Relaxed structures from a DFT study of an adatom of O on free-standing monolayer 2H-WTe2

They can include metastable forms and reference structures, such as a clean host or a free molecule. Learned potentials proposed many of the starting structures, and made any amorphous part.

A slab (OTe72W36, charge +1, net moment 1 μB), relaxed in HSE06:
109
Lattice="21.1208 0 0 -10.5604 18.2912 0 0 0 20" pbc="T T F"
Te 10.536 2.042 8.076
Te 14.061 2.039 8.078
Te -1.763 5.093 8.109
Te 8.775 5.088 8.108
Te 12.293 5.095 8.13
Te 15.821 5.096 8.074
Te -3.511 8.137 8.138
Te 0.02 8.114 8.11
Te 3.528 8.113 8.133
Te 10.541 8.15 8.121
Te 14.062 8.141 8.078
Te -5.272 11.172 8.098
Te -1.74 11.172 8.083
Te -7.009 14.228 8.122
Te 0.015 14.211 8.084
Te 3.542 14.222 8.123
Te -5.266 17.252 8.139
Te -1.747 17.267 8.078
Te 1.745 17.268 8.125
Te 5.256 17.267 8.101
Te -0.016 2.005 8.211
Te 3.493 1.994 8.205
Te 6.996 2.025 8.235
Te 17.596 2.048 8.176
Te 5.265 5.064 8.151
Te 7.035 8.126 8.191
Te 1.777 11.164 8.166
Te 5.306 11.181 8.15
Te 8.811 11.207 8.166
Te 12.312 11.211 8.215
Te -3.531 14.236 8.232
Te 7.066 14.242 8.213
Te 10.585 14.273 8.238
Te 1.763 5.015 8.282
Te 8.804 17.293 8.271
Te -8.823 17.303 8.653
W 10.524 0.027 9.894
W 14.077 0.019 9.894
W 12.298 3.018 9.888
W 8.848 3.082 9.922
W 15.776 3.093 9.897
W 10.511 6.12 9.915
W 14.093 6.129 9.89
W 17.577 6.07 9.899
W 1.765 9.096 9.937
W 12.328 9.102 9.927
W -1.708 9.172 9.909
W 15.799 9.15 9.897
W -3.495 12.1 9.919
W -6.954 12.225 9.946
W -0.03 12.209 9.913
W 3.555 12.21 9.938
W 1.755 15.203 9.906
W -1.662 15.28 9.917
W -3.479 18.176 9.94
W -1.747 3.123 9.963
W 5.18 3.085 10
W 7.034 6.047 9.953
W -0.072 6.135 9.952
W 3.584 6.129 9.977
W 5.243 9.159 9.954
W 8.823 9.175 9.955
W 7.051 12.183 9.98
W 10.521 12.236 10.005
W -5.357 15.274 10.006
W 5.254 15.274 9.952
W 6.932 18.272 9.958
W 3.81 0.07 10.083
W 1.735 2.924 10.068
W 12.455 14.961 10.094
W 8.792 15.235 10.06
W 20.857 0.197 10.211
Te 7.06 2.021 11.673
Te 10.568 2.034 11.721
Te 14.048 2.046 11.702
Te 17.531 2.083 11.692
Te 1.747 5.107 11.718
Te 12.313 5.081 11.661
Te 15.808 5.1 11.71
Te -3.521 8.135 11.659
Te 7.037 8.123 11.716
Te 10.565 8.12 11.742
Te 14.085 8.115 11.726
Te -5.237 11.12 11.737
Te -1.735 11.163 11.741
Te 1.756 11.176 11.691
Te 12.35 11.155 11.702
Te -3.458 14.197 11.661
Te 0.026 14.212 11.737
Te 3.5 14.231 11.738
Te -1.685 17.265 11.749
Te 1.742 17.278 11.664
Te -1.818 5.147 11.761
Te 5.291 5.097 11.804
Te 8.81 5.079 11.75
Te -0.006 8.146 11.754
Te 3.514 8.144 11.779
Te 5.27 11.175 11.764
Te 8.794 11.167 11.796
Te 6.977 14.213 11.786
Te 5.179 17.292 11.76
O -9.89 17.77 11.79
Te 3.529 2.043 11.899
Te -0.123 2.229 11.922
Te -6.893 14.048 11.91
Te 10.561 14.23 11.878
Te -8.179 16.946 11.926
Te -5.062 17.244 11.888
Te 8.547 17.291 11.859

A slab (OTe72W36, charge +1, net moment 1 μB), relaxed in HSE06:
109
Lattice="21.1208 0 0 -10.5604 18.2912 0 0 0 20" pbc="T T F"
Te 0.01 2.061 7.413
Te 17.595 2.061 7.411
Te 7.019 14.209 7.414
Te 10.582 14.208 7.411
Te -8.771 17.269 7.413
Te 5.254 17.266 7.414
Te 3.513 2.028 7.518
Te 7.043 2.034 7.466
Te 10.558 2.031 7.466
Te 14.086 2.028 7.514
Te -1.76 5.075 7.52
Te 1.767 5.092 7.457
Te 5.283 5.082 7.466
Te 8.798 5.079 7.495
Te 12.318 5.084 7.466
Te 15.837 5.089 7.457
Te -3.519 8.134 7.463
Te 0 8.133 7.464
Te 3.516 8.128 7.498
Te 7.038 8.128 7.466
Te 10.562 8.126 7.466
Te 14.082 8.13 7.5
Te -5.275 11.176 7.463
Te -1.763 11.176 7.498
Te 1.755 11.177 7.465
Te 5.275 11.168 7.46
Te 8.8 11.185 7.513
Te 12.325 11.171 7.458
Te -7.045 14.23 7.52
Te -3.517 14.225 7.464
Te -0.003 14.223 7.465
Te 3.521 14.227 7.514
Te -5.267 17.276 7.457
Te -1.763 17.272 7.498
Te 1.748 17.276 7.46
Te 8.802 17.276 7.578
W 0.148 0.086 9.243
W 17.452 0.089 9.242
W 8.803 15.069 9.242
W 7.02 0.015 9.275
W 10.576 0.01 9.275
W 8.803 3.027 9.276
W 19.362 2.969 9.261
W 1.701 3.079 9.267
W 5.309 3.065 9.274
W 12.292 3.066 9.273
W 15.898 3.07 9.266
W 0.04 6.117 9.273
W 3.523 6.072 9.275
W 7.024 6.11 9.276
W 10.574 6.105 9.275
W 14.083 6.07 9.274
W 17.561 6.12 9.272
W -1.759 9.12 9.276
W 8.802 9.113 9.273
W -5.257 9.159 9.275
W 1.737 9.161 9.276
W 5.296 9.154 9.275
W 12.299 9.161 9.274
W 14.081 12.148 9.272
W -3.542 12.208 9.276
W 0.016 12.203 9.276
W 3.523 12.154 9.272
W 6.993 12.235 9.266
W 10.606 12.233 9.266
W -1.759 15.214 9.276
W -5.243 15.268 9.273
W 1.727 15.266 9.272
W 5.338 15.276 9.262
W 12.253 15.284 9.261
W -7.044 18.224 9.267
W 3.531 18.228 9.266
Te 8.798 17.274 10.773
Te 3.507 2.025 11.022
Te 14.092 2.025 11.024
Te -1.76 5.064 11.019
Te 8.8 11.191 11.024
Te -7.055 14.235 11.019
Te 3.531 14.233 11.025
Te 0.003 2.038 11.104
Te 7.041 2.034 11.085
Te 10.561 2.031 11.084
Te 17.601 2.038 11.104
Te 1.763 5.084 11.088
Te 5.282 5.08 11.084
Te 8.798 5.079 11.057
Te 12.319 5.081 11.083
Te 15.841 5.08 11.086
Te -3.52 8.13 11.087
Te 0 8.129 11.086
Te 3.517 8.128 11.053
Te 7.04 8.131 11.084
Te 10.561 8.128 11.083
Te 14.081 8.129 11.05
Te -5.279 11.178 11.087
Te -1.763 11.176 11.054
Te 1.758 11.179 11.085
Te 5.281 11.175 11.083
Te 12.319 11.178 11.085
Te -3.521 14.226 11.086
Te 0 14.224 11.085
Te 7.036 14.226 11.103
Te 10.565 14.225 11.105
Te -8.794 17.275 11.104
Te -5.276 17.276 11.088
Te -1.763 17.272 11.053
Te 1.758 17.277 11.084
Te 5.277 17.272 11.103
O 8.78 17.259 12.589

A slab (OTe72W36), relaxed in HSE06:
109
Lattice="21.1208 0 0 -10.5604 18.2912 0 0 0 20" pbc="T T F"
Te 10.534 2.043 8.082
Te 14.06 2.041 8.072
Te -1.762 5.101 8.093
Te 8.772 5.089 8.113
Te 15.824 5.095 8.072
Te 0.019 8.117 8.107
Te 3.526 8.111 8.134
Te 14.059 8.148 8.081
Te 10.539 8.15 8.113
Te -5.268 11.174 8.082
Te -1.743 11.176 8.085
Te 5.297 11.181 8.135
Te -7.025 14.233 8.145
Te 0.009 14.214 8.085
Te 3.537 14.216 8.108
Te -5.279 17.257 8.146
Te -1.752 17.267 8.083
Te 5.259 17.267 8.094
Te -0.015 2.002 8.218
Te 3.49 1.985 8.211
Te 5.259 5.059 8.155
Te 12.294 5.097 8.213
Te -3.515 8.14 8.214
Te 1.776 11.167 8.249
Te 8.807 11.207 8.155
Te 10.583 14.274 8.212
Te 1.752 17.267 8.216
Te 8.815 17.3 8.218
Te 6.997 2.027 8.299
Te 17.594 2.036 8.254
Te 1.759 5.023 8.339
Te 7.035 8.133 8.279
Te 12.304 11.217 8.298
Te -3.533 14.235 8.294
Te 7.084 14.255 8.338
Te -8.845 17.297 8.68
W 10.469 0.057 9.92
W 14.147 0.062 9.919
W 12.301 2.955 9.913
W 8.891 3.109 9.948
W 15.716 3.121 9.916
W 17.582 6.007 9.918
W 10.455 6.158 9.941
W 14.154 6.161 9.913
W 12.315 9.036 9.947
W -1.656 9.203 9.93
W 15.748 9.196 9.919
W -3.503 12.046 9.939
W -0.088 12.245 9.937
W 1.76 15.125 9.931
W -1.623 15.303 9.939
W 5.139 3.105 10.023
W -1.697 3.171 9.97
W 7.029 5.984 9.978
W -0.122 6.164 9.967
W 3.622 6.155 9.998
W 1.763 9.032 9.96
W 5.177 9.203 9.977
W 8.893 9.213 9.978
W 7.04 12.076 9.999
W -6.884 12.239 9.96
W 3.617 12.248 9.961
W 10.44 12.285 10.023
W -5.392 15.306 10.023
W 5.158 15.315 9.968
W -3.483 18.134 9.961
W 6.963 18.175 9.971
W 3.805 0.071 10.1
W 1.741 2.885 10.082
W 12.401 14.954 10.101
W 8.926 15.338 10.082
W 20.814 0.173 10.194
Te 17.543 2.065 11.636
Te 12.315 5.085 11.627
Te -3.523 8.136 11.624
Te -3.468 14.196 11.638
Te 1.751 17.275 11.625
Te 7.056 2.02 11.655
Te 1.74 5.105 11.694
Te 7.037 8.131 11.675
Te 1.756 11.178 11.654
Te 12.34 11.169 11.655
Te 7.004 14.23 11.695
Te 10.566 2.035 11.768
Te 14.054 2.049 11.755
Te -1.815 5.144 11.803
Te 5.283 5.091 11.846
Te 8.808 5.08 11.796
Te 15.815 5.096 11.754
Te -0.009 8.144 11.796
Te 3.511 8.141 11.823
Te 10.566 8.125 11.796
Te 14.083 8.124 11.767
Te -5.237 11.126 11.79
Te -1.74 11.166 11.783
Te 5.263 11.178 11.822
Te 8.791 11.169 11.847
Te 0.019 14.215 11.784
Te 3.5 14.226 11.797
Te -1.695 17.265 11.791
Te 5.194 17.291 11.804
Te 3.517 2.029 11.927
Te -0.126 2.203 11.919
Te -6.918 14.065 11.915
Te 10.558 14.23 11.926
Te -8.231 16.942 11.928
Te -5.083 17.248 11.914
Te 8.585 17.295 11.919
O -9.87 17.889 11.874

A slab (OTe72W36), relaxed in HSE06:
109
Lattice="21.1208 0 0 -10.5604 18.2912 0 0 0 20" pbc="T T F"
Te 0.006 2.056 7.415
Te 17.595 2.056 7.415
Te 15.837 5.089 7.45
Te 5.274 11.17 7.449
Te 12.326 11.17 7.449
Te 7.023 14.21 7.415
Te 10.578 14.209 7.415
Te -8.777 17.269 7.415
Te 1.75 17.274 7.45
Te 5.257 17.269 7.415
Te 7.041 2.032 7.457
Te 10.559 2.032 7.457
Te 1.764 5.09 7.45
Te 5.281 5.081 7.457
Te 12.32 5.081 7.457
Te -3.519 8.132 7.455
Te -0.001 8.132 7.455
Te 7.04 8.128 7.456
Te 10.56 8.128 7.456
Te -5.277 11.177 7.455
Te 1.757 11.177 7.455
Te -3.518 14.224 7.455
Te -0.002 14.224 7.455
Te -5.271 17.274 7.45
Te 3.513 2.028 7.579
Te 14.087 2.028 7.578
Te -1.76 5.075 7.58
Te 8.8 5.081 7.565
Te 3.519 8.13 7.567
Te 14.082 8.13 7.567
Te -1.76 11.178 7.565
Te 8.8 11.185 7.578
Te -7.045 14.229 7.579
Te 3.525 14.229 7.579
Te -1.76 17.273 7.567
Te 8.801 17.275 7.622
W 6.966 0.042 9.289
W 10.635 0.042 9.288
W 0.175 0.101 9.262
W 17.427 0.1 9.261
W 19.361 2.922 9.277
W 8.8 2.965 9.289
W 1.657 3.104 9.282
W 5.358 3.093 9.288
W 12.243 3.093 9.287
W 15.943 3.103 9.282
W 3.52 6.011 9.289
W 14.081 6.011 9.288
W 0.086 6.145 9.287
W 6.968 6.139 9.289
W 10.633 6.139 9.289
W 17.515 6.145 9.286
W -1.76 9.061 9.289
W 8.8 9.056 9.287
W -5.204 9.19 9.289
W 1.683 9.19 9.289
W 5.354 9.189 9.288
W 12.246 9.189 9.288
W 3.521 12.095 9.286
W 14.079 12.095 9.286
W -3.593 12.236 9.289
W 0.073 12.236 9.289
W 6.941 12.256 9.281
W 10.659 12.255 9.281
W 8.8 15.041 9.261
W -1.76 15.154 9.289
W -5.196 15.293 9.286
W 1.675 15.293 9.286
W 5.39 15.306 9.276
W 12.211 15.306 9.276
W -7.044 18.174 9.282
W 3.524 18.174 9.281
Te 8.8 17.275 10.765
Te 3.509 2.026 10.99
Te 14.091 2.026 10.99
Te -1.76 5.066 10.988
Te 8.8 5.081 11.014
Te 3.519 8.13 11.011
Te 14.081 8.13 11.011
Te -1.76 11.178 11.013
Te 8.8 11.19 10.989
Te -7.053 14.233 10.988
Te 3.533 14.234 10.987
Te -1.76 17.273 11.011
Te 0 2.035 11.135
Te 7.039 2.032 11.121
Te 10.562 2.032 11.12
Te 17.601 2.035 11.134
Te 1.761 5.083 11.123
Te 5.28 5.08 11.121
Te 12.321 5.08 11.12
Te 15.84 5.082 11.122
Te -3.519 8.129 11.122
Te -0.002 8.129 11.122
Te 7.041 8.13 11.12
Te 10.56 8.13 11.12
Te -5.28 11.179 11.121
Te 1.759 11.179 11.121
Te 5.279 11.177 11.122
Te 12.321 11.176 11.122
Te -3.521 14.225 11.122
Te 0.001 14.225 11.121
Te 7.037 14.225 11.134
Te 10.563 14.224 11.134
Te -8.797 17.273 11.135
Te -5.278 17.274 11.123
Te 1.759 17.274 11.122
Te 5.277 17.273 11.134
O 8.799 17.274 12.585

A slab (OTe72W36, charge -1, net moment 1 μB), relaxed in HSE06:
109
Lattice="21.1208 0 0 -10.5604 18.2912 0 0 0 20" pbc="T T F"
Te 7 2.04 8.076
Te 10.524 2.042 8.066
Te 5.23 5.076 8.118
Te 12.283 5.101 8.056
Te 15.815 5.126 8.089
Te -3.509 8.132 8.093
Te 0.008 8.109 8.138
Te 7.007 8.147 8.105
Te 10.524 8.152 8.07
Te -5.255 11.178 8.065
Te 1.784 11.183 8.123
Te 5.287 11.208 8.147
Te 12.332 11.177 8.061
Te -3.493 14.208 8.068
Te 0.031 14.216 8.099
Te 10.589 14.239 8.131
Te -8.737 17.215 8.068
Te -5.247 17.256 8.073
Te 1.742 17.269 8.081
Te 14.046 2.037 8.208
Te 17.539 2.057 8.185
Te 1.722 5.033 8.153
Te -1.78 5.075 8.234
Te 8.755 5.096 8.17
Te 3.509 8.125 8.233
Te 14.072 8.156 8.159
Te -1.734 11.173 8.196
Te 7.074 14.292 8.196
Te -1.757 17.261 8.169
Te 5.302 17.319 8.207
Te -0.097 1.957 8.289
Te 3.459 1.994 8.26
Te 8.781 11.228 8.26
Te -7.033 14.22 8.251
Te 3.581 14.266 8.305
Te 8.784 17.337 8.672
W 6.991 0.038 9.899
W 10.606 0.045 9.898
W 8.765 2.983 9.894
W 5.327 3.072 9.933
W 12.2 3.116 9.893
W 15.831 3.174 9.945
W 6.945 6.143 9.923
W 14.03 6.063 9.889
W 10.593 6.151 9.89
W 17.517 6.167 9.938
W -1.765 9.077 9.934
W 8.782 9.065 9.925
W -5.211 9.198 9.901
W 12.24 9.191 9.892
W 14.105 12.054 9.91
W -3.572 12.229 9.91
W 0.081 12.233 9.938
W 10.706 12.23 9.935
W -1.749 15.147 9.908
W -5.14 15.278 9.915
W 1.667 15.31 9.948
W -6.989 18.113 9.942
W 1.65 3.075 10.009
W 19.203 3.053 10.042
W 3.486 6.012 9.962
W 0.044 6.121 9.976
W 1.694 9.195 9.956
W 5.34 9.196 9.958
W 3.521 12.106 9.978
W 6.938 12.288 9.999
W 12.26 15.292 9.994
W 3.437 18.2 9.951
W 8.89 14.977 10.077
W 5.404 15.342 10.062
W -10.147 18.226 10.078
W 17.288 0.225 10.164
Te 13.997 2.069 11.637
Te 8.781 5.085 11.63
Te 14.065 8.152 11.622
Te 8.82 11.18 11.646
Te -6.968 14.177 11.627
Te -1.757 17.269 11.629
Te 3.519 1.982 11.665
Te 7.036 2.029 11.738
Te 10.521 2.05 11.72
Te 12.278 5.106 11.719
Te -1.807 5.156 11.735
Te 3.511 8.127 11.685
Te 10.553 8.13 11.729
Te -5.253 11.166 11.746
Te -1.757 11.182 11.657
Te 3.499 14.241 11.689
Te -0.104 1.991 11.801
Te 1.738 5.069 11.816
Te 5.267 5.068 11.76
Te 15.762 5.175 11.75
Te -0.011 8.141 11.774
Te 7.036 8.124 11.764
Te -3.539 8.158 11.753
Te 12.365 11.128 11.756
Te 1.748 11.181 11.792
Te 5.273 11.174 11.812
Te -3.485 14.206 11.751
Te -0.008 14.225 11.763
Te -5.187 17.249 11.758
Te 1.679 17.294 11.777
O 7.782 17.954 11.794
Te 17.427 2.258 11.894
Te 10.696 14.073 11.876
Te 7.05 14.241 11.897
Te 9.397 16.963 11.901
Te -8.538 17.193 11.944
Te 5.082 17.319 11.893

A slab (OTe72W36, charge -1, net moment 1 μB), relaxed in HSE06:
109
Lattice="21.1208 0 0 -10.5604 18.2912 0 0 0 20" pbc="T T F"
Te 0.007 2.097 7.407
Te 17.608 2.05 7.444
Te 6.988 14.186 7.408
Te 5.267 17.258 7.444
Te 7.034 2.033 7.493
Te 10.559 2.032 7.489
Te 1.761 5.108 7.48
Te 5.276 5.084 7.492
Te 12.319 5.08 7.489
Te 15.837 5.089 7.478
Te -3.523 8.136 7.484
Te -0.01 8.14 7.485
Te 7.034 8.129 7.492
Te 10.556 8.132 7.492
Te -5.282 11.175 7.497
Te 1.744 11.179 7.485
Te 5.256 11.161 7.48
Te 12.319 11.173 7.494
Te -7.017 14.211 7.53
Te -3.52 14.228 7.497
Te -0.008 14.223 7.484
Te 10.587 14.216 7.487
Te -8.781 17.254 7.489
Te -5.279 17.276 7.494
Te 1.751 17.272 7.478
Te 3.496 2.045 7.577
Te 14.097 2.021 7.582
Te -1.763 5.08 7.585
Te 8.798 5.081 7.561
Te 3.508 8.135 7.561
Te 14.079 8.126 7.558
Te -1.764 11.179 7.555
Te 8.776 11.189 7.577
Te 3.518 14.227 7.585
Te -1.759 17.276 7.558
Te 8.837 17.252 7.667
W 7.001 0.026 9.309
W 10.611 0.026 9.307
W 17.447 0.088 9.278
W 0.17 0.206 9.292
W 19.375 2.945 9.297
W 8.799 2.994 9.309
W 1.659 3.118 9.304
W 5.324 3.082 9.308
W 12.268 3.077 9.305
W 15.935 3.093 9.299
W 14.082 6.038 9.307
W 0.062 6.147 9.306
W 3.515 6.053 9.309
W 6.991 6.124 9.31
W 10.606 6.123 9.309
W 17.529 6.14 9.305
W -1.766 9.097 9.308
W 8.792 9.088 9.308
W -5.235 9.164 9.308
W 1.697 9.181 9.309
W 5.315 9.17 9.309
W 12.277 9.163 9.309
W 3.507 12.113 9.306
W -3.56 12.215 9.309
W 0.038 12.222 9.308
W 6.928 12.245 9.303
W 10.611 12.221 9.306
W 14.083 12.155 9.308
W 8.708 14.989 9.292
W -8.785 15.23 9.303
W -1.755 15.192 9.308
W -5.247 15.258 9.308
W 1.686 15.281 9.305
W 5.376 15.28 9.297
W -7.04 18.232 9.306
W 3.528 18.185 9.299
Te 8.836 17.253 10.768
Te 3.493 2.045 11.036
Te 14.102 2.019 11.021
Te -1.765 5.071 11.022
Te 8.775 11.193 11.036
Te 3.525 14.233 11.021
Te 7.034 2.033 11.125
Te 10.563 2.031 11.125
Te 17.612 2.026 11.141
Te 1.758 5.103 11.134
Te 5.275 5.083 11.126
Te 8.799 5.08 11.057
Te 12.321 5.077 11.125
Te 15.84 5.08 11.131
Te -3.523 8.132 11.131
Te -0.011 8.137 11.132
Te 3.507 8.135 11.058
Te 7.035 8.13 11.126
Te 10.556 8.132 11.125
Te 14.08 8.124 11.059
Te -5.283 11.175 11.12
Te -1.763 11.178 11.062
Te 1.746 11.181 11.132
Te 5.258 11.167 11.134
Te 12.317 11.177 11.122
Te -7.022 14.214 11.085
Te -3.521 14.228 11.12
Te -0.005 14.225 11.131
Te 10.577 14.226 11.118
Te -8.795 17.258 11.117
Te -5.283 17.277 11.122
Te -1.757 17.276 11.059
Te 1.76 17.273 11.13
Te 5.29 17.266 11.141
Te 0.002 2.084 11.189
Te 6.996 14.197 11.188
O 8.777 17.285 12.593

A slab (OTe72W36, charge -2), relaxed in HSE06:
109
Lattice="21.1208 0 0 -10.5604 18.2912 0 0 0 20" pbc="T T F"
Te 6.937 14.165 7.374
Te 0.016 2.046 7.487
Te 7.05 2.042 7.544
Te 10.569 2.037 7.548
Te 17.616 2.023 7.494
Te 1.761 5.094 7.533
Te 12.324 5.088 7.54
Te 15.843 5.079 7.533
Te -3.521 8.126 7.533
Te -0.012 8.127 7.542
Te 7.039 8.146 7.545
Te 10.557 8.161 7.55
Te 1.733 11.169 7.533
Te 5.236 11.154 7.537
Te 12.308 11.205 7.535
Te -0.007 14.216 7.539
Te 5.272 17.242 7.5
Te -8.722 17.286 7.512
Te 1.755 17.268 7.527
Te 5.284 5.094 7.552
Te 8.805 5.096 7.636
Te 3.502 8.128 7.635
Te 14.076 8.134 7.619
Te -5.286 11.18 7.568
Te -1.762 11.17 7.622
Te -6.987 14.214 7.56
Te -3.507 14.227 7.551
Te 10.607 14.317 7.629
Te -5.253 17.275 7.573
Te -1.743 17.277 7.632
Te 14.105 2.01 7.654
Te 3.518 2.059 7.65
Te -1.756 5.055 7.653
Te 8.752 11.24 7.663
Te 3.513 14.222 7.675
Te 8.838 17.182 7.753
W 17.446 0.074 9.336
W 10.638 0.033 9.368
W 0.226 0.135 9.357
W 7.023 0.05 9.372
W 19.374 2.908 9.354
W 8.807 2.991 9.369
W 1.657 3.117 9.363
W 5.358 3.098 9.371
W 12.27 3.091 9.362
W 15.957 3.084 9.354
W 3.508 6.033 9.37
W 14.085 6.033 9.36
W 0.074 6.135 9.364
W 6.985 6.149 9.37
W 10.628 6.147 9.365
W 17.53 6.135 9.359
W -1.77 9.077 9.365
W 8.786 9.099 9.366
W -5.226 9.154 9.362
W 1.678 9.184 9.369
W 5.319 9.168 9.37
W 12.278 9.196 9.363
W 3.484 12.076 9.368
W -3.552 12.223 9.367
W 0.047 12.217 9.369
W 10.638 12.247 9.362
W 14.067 12.176 9.364
W 6.85 12.311 9.364
W 8.551 14.882 9.352
W -5.233 15.23 9.369
W -1.746 15.176 9.37
W -8.641 15.337 9.364
W 1.659 15.294 9.366
W 5.42 15.259 9.356
W -7.028 18.241 9.37
W 3.525 18.157 9.358
Te 8.841 17.172 10.797
Te 14.111 2.01 11.063
Te 3.512 2.06 11.087
Te -1.761 5.048 11.066
Te 8.809 5.098 11.1
Te 3.501 8.129 11.105
Te 14.077 8.131 11.104
Te -1.763 11.168 11.113
Te 8.753 11.242 11.066
Te 3.521 14.228 11.053
Te 10.598 14.318 11.097
Te -1.739 17.277 11.108
Te 0.009 2.039 11.231
Te 7.052 2.044 11.198
Te 10.576 2.039 11.185
Te 17.62 2 11.204
Te 1.756 5.09 11.2
Te 5.284 5.094 11.189
Te 12.329 5.087 11.184
Te 15.846 5.072 11.183
Te -3.523 8.121 11.191
Te -0.015 8.124 11.191
Te 7.042 8.149 11.193
Te 10.56 8.162 11.179
Te -5.288 11.177 11.162
Te 1.735 11.17 11.205
Te 5.24 11.16 11.199
Te 12.306 11.205 11.192
Te -6.993 14.213 11.173
Te -3.508 14.224 11.187
Te -0.003 14.216 11.198
Te -8.737 17.285 11.219
Te -5.257 17.273 11.17
Te 1.766 17.27 11.203
Te 5.297 17.25 11.202
Te 6.948 14.178 11.341
O 8.776 17.238 12.626

A slab (OTe72W36, charge -2), relaxed in HSE06:
109
Lattice="21.1208 0 0 -10.5604 18.2912 0 0 0 20" pbc="T T F"
Te -0.004 2.155 7.374
Te 10.551 2.03 7.547
Te 17.619 2.059 7.5
Te 1.752 5.136 7.534
Te 5.259 5.078 7.544
Te 15.839 5.093 7.528
Te -3.519 8.146 7.539
Te 10.552 8.119 7.544
Te -0.011 8.164 7.532
Te 1.749 11.197 7.543
Te 5.262 11.177 7.533
Te -0.004 14.236 7.54
Te 7.027 14.212 7.486
Te 10.584 14.156 7.509
Te -5.312 17.277 7.538
Te 1.757 17.28 7.54
Te 5.289 17.273 7.498
Te 7.007 2.024 7.554
Te 8.785 5.073 7.635
Te 12.316 5.074 7.551
Te 7.025 8.124 7.551
Te 14.083 8.118 7.629
Te 3.506 8.152 7.631
Te -5.279 11.171 7.553
Te -1.76 11.19 7.62
Te 8.769 11.171 7.646
Te 12.328 11.158 7.571
Te -7.008 14.192 7.559
Te -3.529 14.236 7.571
Te -8.861 17.193 7.629
Te -1.77 17.282 7.623
Te 3.436 2.046 7.661
Te 14.107 2.027 7.656
Te -1.765 5.093 7.671
Te 3.537 14.244 7.655
Te 8.894 17.292 7.751
W 17.456 0.101 9.337
W 6.972 0.015 9.367
W 10.611 0.033 9.367
W 0.18 0.398 9.353
W 19.41 2.924 9.355
W 8.785 2.974 9.368
W 5.304 3.088 9.366
W 12.256 3.076 9.367
W 15.954 3.115 9.36
W 1.559 3.16 9.361
W 14.086 6.021 9.369
W 3.513 6.059 9.367
W 6.964 6.122 9.368
W 10.606 6.124 9.37
W 0.077 6.191 9.365
W 17.504 6.163 9.365
W -1.762 9.103 9.368
W 8.791 9.061 9.368
W 12.266 9.139 9.37
W -5.224 9.169 9.369
W 1.683 9.202 9.367
W 5.322 9.192 9.367
W 3.518 12.119 9.365
W -7.013 12.166 9.368
W -3.564 12.211 9.369
W 0.046 12.241 9.368
W 10.603 12.212 9.367
W 6.924 12.255 9.362
W 8.79 14.982 9.354
W 12.31 15.059 9.363
W -1.747 15.199 9.368
W -5.278 15.267 9.367
W 1.688 15.291 9.365
W 5.401 15.307 9.357
W -7.054 18.202 9.363
W 3.543 18.18 9.36
Te 8.903 17.291 10.797
Te 3.433 2.045 11.066
Te 14.112 2.024 11.069
Te -1.765 5.084 11.053
Te 8.784 5.072 11.103
Te 14.084 8.116 11.111
Te 3.506 8.151 11.104
Te -1.759 11.19 11.117
Te 8.766 11.175 11.086
Te 3.544 14.249 11.071
Te -8.867 17.198 11.096
Te -1.769 17.283 11.113
Te 7.004 2.023 11.181
Te 10.553 2.03 11.189
Te 17.627 2.034 11.204
Te 1.749 5.13 11.196
Te 5.257 5.076 11.19
Te 12.317 5.072 11.186
Te 15.844 5.084 11.202
Te -3.518 8.143 11.197
Te 7.025 8.125 11.185
Te 10.551 8.12 11.195
Te -0.011 8.16 11.202
Te -5.279 11.172 11.185
Te 1.752 11.199 11.191
Te 5.265 11.182 11.198
Te 12.326 11.162 11.168
Te -7.013 14.196 11.173
Te -3.53 14.238 11.164
Te -0.001 14.238 11.194
Te 7.034 14.22 11.23
Te 10.576 14.169 11.216
Te -5.317 17.278 11.193
Te 1.766 17.281 11.189
Te 5.315 17.28 11.206
Te -0.009 2.141 11.339
O 8.806 17.298 12.626
